Computed properties of BeLa2As2S (P-6m2)

This crystal was built from BeLa2P2Se (P-6m2; itself a randomly generated crystal) by replacing P by As, then replacing Se by S.

Method
We optimised the atoms and lattice with plane-wave PBEsol in our DFT code, keeping the symmetry. We then ran the hybrid PBE0@PBE (GPAW) on the result. For comparison we relaxed it with the machine-learned potential SevenNet-0.

Computing times, on virtual CPUs of a shared Intel Xeon (Granite Rapids) server
Method | k-points | One run
PBEsol (our DFT code) | 6×6×2 | 32 s on 1 CPU
r2SCAN (our DFT code) | 6×6×2 | 90 s on 1 CPU
PBE0@PBE (GPAW) | 4×4×1 | not given
SevenNet-0 | n/a | under 1 s on 1 CPU
One run is the wall time to compute the 6-atom cell from scratch, at fixed geometry with those k-points, plus any analysis of its bands, orbitals and charges, which differs between methods.

A machine-learned potential finds that this structure, once disturbed, distorts and gains at least 118 meV per atom. The PBE0@PBE k-mesh misses a band edge, which was reached by a step of 0.08 eV along the PBEsol bands. The formation energy's elemental references include the S8 molecule.

Structure
data_BeLa2As2S
_symmetry_space_group_name_H-M 'P-6m2'
_symmetry_Int_Tables_number 187
_cell_length_a 4.384
_cell_length_b 4.384
_cell_length_c 10.686
_cell_angle_alpha 90
_cell_angle_beta 90
_cell_angle_gamma 120
loop_
_atom_site_label
_atom_site_fract_x
_atom_site_fract_y
_atom_site_fract_z
Be1 0.6667 0.3333 0.5
As1 0.6667 0.3333 0.3076
S1 0 0 0
La1 0.3333 0.6667 0.1775

Stability
At 0 K, PBEsol finds a vibration that is very soft or unstable.

Properties
Band gap (eV): PBEsol gives 0.90, PBE0@PBE gives 2.45
Formation energy (eV/atom): PBEsol gives −0.903, SevenNet-0 gives −1.025
Volume per atom (Å³): PBEsol gives 29.64, SevenNet-0 gives 30.42
Bulk modulus (GPa): SevenNet-0 gives 55

In PBEsol the gap is indirect; the valence edge is mainly As p; the conduction edge is mainly La d. PBEsol in the program GPAW has no result, as it didn't converge within the allowed steps. WC in the program GPAW has no result, as it didn't converge within the allowed steps.